Relaxed surfaces of NaHf2Au3O6 (C2/m)

Miller indices refer to the conventional cell with roughly a = 5.7 Å, b = 9.9 Å, c = 6.5 Å, beta = 107.2°. A slab's termination, or an adsorbate's site, needn't be the most stable one. Unless it was free, the lattice is the bulk crystal's, which may come from another functional.

A (100) slab (12 Au, 8 Hf, 4 Na and 24 O atoms), relaxed in r2SCAN:
48
Lattice="6.4752 0 0 0 9.9051 0 0 0 24.6268" pbc="T T F"
O 6.149 1.921 7.51
O 6.149 7.984 7.51
Na 5.036 0 7.957
O 3.88 4.953 8.046
Au 1.559 1.923 8.247
Au 1.876 4.953 8.192
O 6.341 4.953 8.235
Au 1.559 7.983 8.247
Hf 5.141 3.3 8.409
Hf 5.141 6.605 8.409
O 3.53 1.977 8.85
O 3.53 7.928 8.85
O 5.236 3.136 10.4
O 5.236 6.769 10.4
O 5.025 0 10.543
Au 0.553 0 10.918
Hf 3.764 1.647 10.872
Hf 3.764 8.259 10.872
Na 3.851 4.953 10.98
Au 0.694 3.21 11.065
Au 0.694 6.695 11.065
O 2.572 0 11.278
O 2.611 3.157 11.727
O 2.611 6.748 11.727
O 4.39 1.796 12.899
O 4.39 8.109 12.899
O 4.43 4.953 13.349
Na 3.151 0 13.647
Au 6.307 1.743 13.562
Au 6.307 8.162 13.562
Au 6.448 4.953 13.708
Hf 3.238 3.306 13.754
Hf 3.238 6.599 13.754
O 1.977 4.953 14.084
O 1.766 1.817 14.227
O 1.766 8.088 14.227
O 3.471 2.976 15.777
O 3.471 6.93 15.777
Hf 1.86 1.652 16.218
Hf 1.86 8.253 16.218
O 0.66 0 16.392
Au 5.125 0 16.435
Au 5.443 3.03 16.38
Au 5.443 6.875 16.38
O 3.122 0 16.581
Na 1.966 4.953 16.67
O 0.853 3.031 17.117
O 0.853 6.874 17.117

A (110) slab (18 Au, 12 Hf, 6 Na and 36 O atoms), relaxed in r2SCAN:
72
Lattice="6.4752 0 0 -1.6996 11.3163 0 0 0 29.3697" pbc="T T F"
Na 1.098 0.509 7.547
O 0.579 2.935 7.738
O -0.393 9.546 7.895
Au 2.381 3.632 8.401
Au 1.509 9.696 8.546
O 4.292 4.17 9.021
O 3.467 9.891 9.087
Hf 5.864 2.825 9.267
Hf 5.076 8.577 9.26
O -0.434 6.793 9.633
O 0.406 1.043 9.802
Au 1.569 6.97 9.853
O 3.581 7.172 9.981
Au 2.419 1.25 10.102
O 4.442 1.5 10.145
Hf 4.658 5.537 10.538
Hf 3.776 11.143 10.695
O -0.322 4.002 10.83
O -1.24 9.577 10.96
Au 1.594 4.262 11.445
Au 0.679 9.826 11.598
O 3.498 4.612 12.014
O 2.597 10.212 12.131
Na 4.788 2.649 12.296
Na 3.827 8.26 12.289
O 5.23 6.385 12.444
O 6.082 0.672 12.558
Au 0.66 6.756 13.108
Au 1.525 1.062 13.155
O 3.459 1.327 13.773
O 2.579 6.989 13.808
Hf 4.044 5.456 13.869
Hf 3.177 11.067 13.959
O 5.163 3.778 14.347
O 4.294 9.399 14.445
Au 0.699 3.991 14.638
Au -0.172 9.606 14.732
O 2.708 4.198 14.925
O 1.839 9.819 15.023
Hf 3.824 2.53 15.411
Hf 2.957 8.141 15.5
O 5.243 0.954 15.597
O 4.422 6.608 15.561
Au 0.701 1.218 16.215
Au -0.133 6.841 16.262
O 2.619 1.608 16.812
O 1.772 7.212 16.925
Na 3.175 5.337 17.081
Na 2.213 10.948 17.074
O 4.405 3.385 17.239
O 3.503 8.985 17.356
Au -0.153 3.771 17.772
Au -1.068 9.335 17.924
O 1.767 4.02 18.41
O 0.848 9.595 18.54
Hf 3.226 2.454 18.675
Hf 2.344 8.06 18.832
O 4.26 0.78 19.225
Au 6.283 1.031 19.268
O 3.421 6.425 19.388
Au 5.433 6.627 19.516
O 1.82 1.238 19.567
O 0.961 6.804 19.736
Hf 1.926 5.02 20.109
Hf 1.138 10.772 20.102
O 3.534 3.706 20.283
O 2.71 9.427 20.349
Au 5.493 3.901 20.823
Au 4.621 9.965 20.969
O 0.919 4.051 21.475
O -0.053 10.662 21.632
Na 1.128 1.772 21.822

A (13-1) slab (12 Au, 8 Hf, 4 Na and 24 O atoms), relaxed in r2SCAN with the first 24 atoms held:
48
Lattice="7.2631 0 0 -2.7548 8.8364 0 0 0 24.6363" pbc="T T F"
O 0.963 2.982 10.234
O 2.67 6.284 10.247
O 6.928 0.18 10.561
Au 0.877 7.054 10.85
Hf 1.503 1.095 10.951
Au -0.626 4.04 10.951
Na 3.006 4.04 10.951
Hf 4.508 6.986 10.951
Au 5.134 1.027 11.052
O -0.916 7.901 11.341
O 3.341 1.797 11.655
O 5.048 5.099 11.668
O 1.167 1.488 12.981
O 3.969 7.022 12.969
O 2.67 4.221 13.295
Au -0.626 2.258 13.585
Hf 3.006 2.19 13.685
Hf 4.508 5.135 13.686
Na -1.252 8.081 13.685
Au 2.379 8.081 13.685
Au 0.877 5.067 13.786
O 4.844 3.105 14.075
O 3.545 0.303 14.402
O -0.916 5.837 14.39
O -0.208 2.347 7.438
O 2.414 7.685 7.439
Au 5.198 3.11 7.787
Na 6.963 0.147 8.013
O 3.322 3.92 8.034
O 1.065 5.005 8.072
Au 0.909 8.803 8.218
Hf 1.402 2.984 8.27
Hf 2.836 5.999 8.269
Au -0.72 5.842 8.472
O 2.11 1.118 8.938
O 4.742 6.642 8.89
O 2.399 2.167 15.699
O 4.274 5.479 15.746
Au 2.473 6.279 16.164
Hf 3.107 0.301 16.366
Au 0.845 3.318 16.418
Hf -1.082 6.123 16.367
Na 4.808 3.138 16.623
O 0.688 7.116 16.564
O -1.569 8.201 16.602
Au 6.574 0.175 16.85
O 4.716 0.938 17.198
O -0.661 4.436 17.198

A (11-1) slab (18 Au, 12 Hf, 6 Na and 36 O atoms), relaxed in r2SCAN:
72
Lattice="7.2631 0 0 3.0055 11.0414 0 0 0 28.1298" pbc="T T F"
Na 6.895 0.103 7.664
O 8.76 8.513 7.872
O 6.891 2.358 8.072
Au 4.053 0.356 8.47
O 1.829 0.742 8.58
Au 6.892 8.645 8.605
O 3.562 6.217 8.661
Au 5.114 2.792 8.835
Hf 2.962 8.053 9.067
Hf 1.191 2.601 9.219
O 4.954 8.796 9.364
O 3.244 3.195 9.524
O 8.399 4.599 9.718
O 2.809 10.081 9.831
Hf 3.068 5.146 10.223
Hf 4.704 10.635 10.288
Au 6.601 4.989 10.526
Au 8.309 10.531 10.706
O 2.498 7.161 10.805
O 1.041 1.575 10.915
O 4.817 5.379 11.377
O 6.441 10.899 11.451
Na 3.09 2.185 11.846
Na 4.577 7.673 11.869
Au 8.176 7.708 11.937
Au 6.69 2.171 12.004
O 2.643 4.471 12.304
O 4.217 9.964 12.298
O 5.034 2.771 13.007
O 6.566 8.264 13.031
Au 8.131 4.829 13.239
Hf 4.384 4.766 13.346
Au 9.686 10.33 13.26
Hf 5.941 10.256 13.387
O 2.658 1.17 14.027
O 4.195 6.703 14.036
O 6.324 5.284 14.093
O 7.862 10.817 14.103
Hf 4.579 1.732 14.743
Hf 6.135 7.221 14.784
Au 0.833 1.658 14.87
Au 2.388 7.158 14.891
O 3.953 3.724 15.099
O 5.486 9.217 15.123
O 6.302 2.023 15.832
O 7.876 7.516 15.826
Au 3.83 9.817 16.126
Au 2.344 4.28 16.193
Na 5.942 4.315 16.261
Na 7.43 9.802 16.284
O 4.079 1.088 16.679
O 5.702 6.609 16.753
O 9.478 10.412 17.215
O 8.022 4.827 17.325
Au 2.211 1.457 17.423
Au 3.918 6.999 17.604
Hf 5.815 1.353 17.841
Hf 7.452 6.841 17.906
O 7.71 1.907 18.299
O 2.12 7.389 18.411
O 7.276 8.792 18.605
O 5.565 3.192 18.766
Hf 9.329 9.387 18.911
Hf 7.557 3.935 19.063
Au 5.406 9.195 19.295
O 5.685 0.205 19.55
Au 3.627 3.343 19.525
O 6.957 5.771 19.469
Au 3.461 0.591 19.66
O 3.629 9.63 20.057
O 1.759 3.474 20.258
Na 0.619 0.844 20.466
